Relaxed surfaces of Nb2GeC (P63/mmc)

Miller indices refer to the conventional cell with roughly a = 3.3 Å, c = 12.5 Å. A slab's termination, or an adsorbate's site, needn't be the most stable one. Unless it was free, the lattice is the bulk crystal's, which may come from another functional.

A (0001) slab (2 C, 2 Ge and 4 Nb atoms), relaxed in RPBE with the first 4 atoms held:
8
Lattice="3.2626 0 0 -1.6313 2.8255 0 0 0 25.5161" pbc="T T F"
Nb 0 1.884 6.19
C 0 0 7.277
Nb 1.631 0.942 8.485
Ge 0 1.884 10.499
Nb 1.631 0.942 12.491
C 0 0 13.688
Nb 0 1.884 14.844
Ge 1.631 0.942 17.12

A (0001) slab with O added as an adsorbate (8 C, 8 Ge, 16 Nb and 1 O atoms), relaxed in RPBE with the first 16 atoms held:
33
Lattice="6.5253 0 0 -3.2626 5.651 0 0 0 25.5161" pbc="T T F"
Ge 1.631 0.942 5.887
Ge 4.894 0.942 5.887
Ge 0 3.767 5.887
Ge 3.263 3.767 5.887
Nb 0 1.884 8.163
Nb 3.263 1.884 8.163
Nb -1.631 4.709 8.163
Nb 1.631 4.709 8.163
C 0 0 9.329
C 3.263 0 9.329
C -1.631 2.826 9.329
C 1.631 2.826 9.329
Nb 1.631 0.942 10.499
Nb 4.894 0.942 10.499
Nb 0 3.767 10.499
Nb 3.263 3.767 10.499
Ge -0.006 1.887 12.511
Ge 3.269 1.887 12.511
Ge -1.632 4.703 12.511
Ge 1.632 4.71 12.514
Nb 1.632 0.942 14.509
Nb 4.894 0.956 14.552
Nb -0.012 3.761 14.552
Nb 3.275 3.761 14.552
C 0.005 0.003 15.721
C 3.259 0.003 15.721
C -1.631 2.825 15.724
C 1.632 2.821 15.721
Nb 1.631 4.709 16.79
Nb 0.077 1.84 16.876
Nb 3.186 1.839 16.876
Nb -1.631 4.798 16.876
O 1.632 0.942 18.021

A (0001) slab with O added as an adsorbate (8 C, 8 Ge, 16 Nb and 1 O atoms), relaxed in RPBE with the first 16 atoms held:
33
Lattice="6.5253 0 0 -3.2626 5.651 0 0 0 25.5161" pbc="T T F"
Ge 1.631 0.942 5.887
Ge 4.894 0.942 5.887
Ge 0 3.767 5.887
Ge 3.263 3.767 5.887
Nb 0 1.884 8.163
Nb 3.263 1.884 8.163
Nb -1.631 4.709 8.163
Nb 1.631 4.709 8.163
C 0 0 9.329
C 3.263 0 9.329
C -1.631 2.826 9.329
C 1.631 2.826 9.329
Nb 1.631 0.942 10.499
Nb 4.894 0.942 10.499
Nb 0 3.767 10.499
Nb 3.263 3.767 10.499
Ge 0 1.893 12.522
Ge 3.263 1.884 12.51
Ge -1.624 4.705 12.522
Ge 1.624 4.705 12.522
Nb 1.651 0.953 14.519
Nb 4.874 0.953 14.519
Nb 3.263 3.745 14.519
Nb 0 3.767 14.588
C 0 0 15.572
C -1.614 2.836 15.786
C 1.614 2.836 15.786
C 0 5.631 15.786
Nb 3.263 1.884 16.808
Nb 0 1.764 16.894
Nb -1.735 4.769 16.894
Nb 1.735 4.769 16.894
O 0 0 18.112
